Relaxed crystal structures

ScPd3Au2 (Cmmm), relaxed in r2SCAN:
{"group": "Cmmm", "cell": {"a": 4.043, "b": 12.346, "c": 3.917}, "sites": [["Sc", "2a", 0, 0, 0], ["Pd", "2c", 0.5, 0, 0.5], ["Pd", "4j", 0, 0.1657, 0.5], ["Au", "4i", 0, 0.3366, 0]]}

ScPd4Au4 (I4/mmm), relaxed in r2SCAN:
{"group": "I4/mmm", "cell": {"a": 8.447, "c": 4.132}, "sites": [["Sc", "2a", 0, 0, 0], ["Pd", "8i", 0.331, 0, 0], ["Au", "8h", 0.3328, 0.3328, 0]]}

ScPd4Au4 (I4/mmm), relaxed in r2SCAN:
{"group": "I4/mmm", "cell": {"a": 8.654, "c": 3.936}, "sites": [["Sc", "2a", 0, 0, 0], ["Pd", "8h", 0.3365, 0.3365, 0], ["Au", "8i", 0.329, 0, 0]]}
